Relaxed structures: I4/mmm In(101) on P63/mmc Hf(0001)

12 cells of In(101) on 13 of Hf(0001), with [13-1] along [7-5-20]; the film is strained by +0.2% and −0.4% in the plane and +0.4% along its normal. The learned potential PET-MAD placed the film on the substrate, for up to three pairs of terminations. DFT then relaxed up to 6 Å on each side of the interface, with the rest of the substrate held and the rest of the film rigid, and the same atoms of each slab alone.

The strained slab of I4/mmm In(101) alone (In60), relaxed in r2SCAN+rVV10:
60
Lattice="-3.1827 11.0253 0 -7.9568 -8.269 0 0 0 24" pbc="T T F"
In -7.642 -5.105 6.491
In -4.458 -4.181 6.491
In -6.849 -1.887 6.492
In -3.665 -0.968 6.49
In -0.483 -0.05 6.491
In -9.234 0.413 6.491
In -6.051 1.328 6.489
In -2.869 2.25 6.487
In -8.439 3.627 6.488
In -5.257 4.545 6.489
In -2.071 5.464 6.49
In -4.457 7.76 6.492
In -5.681 -5.58 9.284
In -8.07 -3.285 9.285
In -4.888 -2.363 9.285
In -1.706 -1.447 9.285
In -7.274 -0.067 9.285
In -4.09 0.853 9.283
In -0.909 1.769 9.284
In -9.662 2.231 9.284
In -6.479 3.148 9.283
In -3.296 4.069 9.284
In -5.682 6.363 9.285
In -2.498 7.284 9.285
In -7.111 -6.918 11.989
In -6.315 -3.703 11.989
In -3.132 -2.784 11.989
In -8.702 -1.406 11.989
In -5.519 -0.487 11.989
In -2.337 0.432 11.989
In -7.906 1.81 11.989
In -4.724 2.729 11.989
In -1.541 3.647 11.989
In -7.111 5.026 11.989
In -3.928 5.944 11.989
In -3.132 9.16 11.989
In -7.623 -5.07 14.629
In -4.44 -4.152 14.629
In -6.827 -1.855 14.629
In -3.644 -0.936 14.629
In -0.462 -0.017 14.629
In -9.214 0.442 14.629
In -6.031 1.361 14.629
In -2.849 2.28 14.629
In -8.418 3.658 14.629
In -5.236 4.577 14.629
In -2.053 5.496 14.629
In -4.44 7.793 14.629
In -5.749 -5.508 17.34
In -8.136 -3.211 17.34
In -4.953 -2.292 17.34
In -1.77 -1.373 17.34
In -7.34 0.005 17.34
In -4.157 0.924 17.34
In -0.975 1.842 17.34
In -9.727 2.302 17.34
In -6.545 3.221 17.34
In -3.362 4.139 17.34
In -5.749 6.436 17.34
In -2.566 7.355 17.34
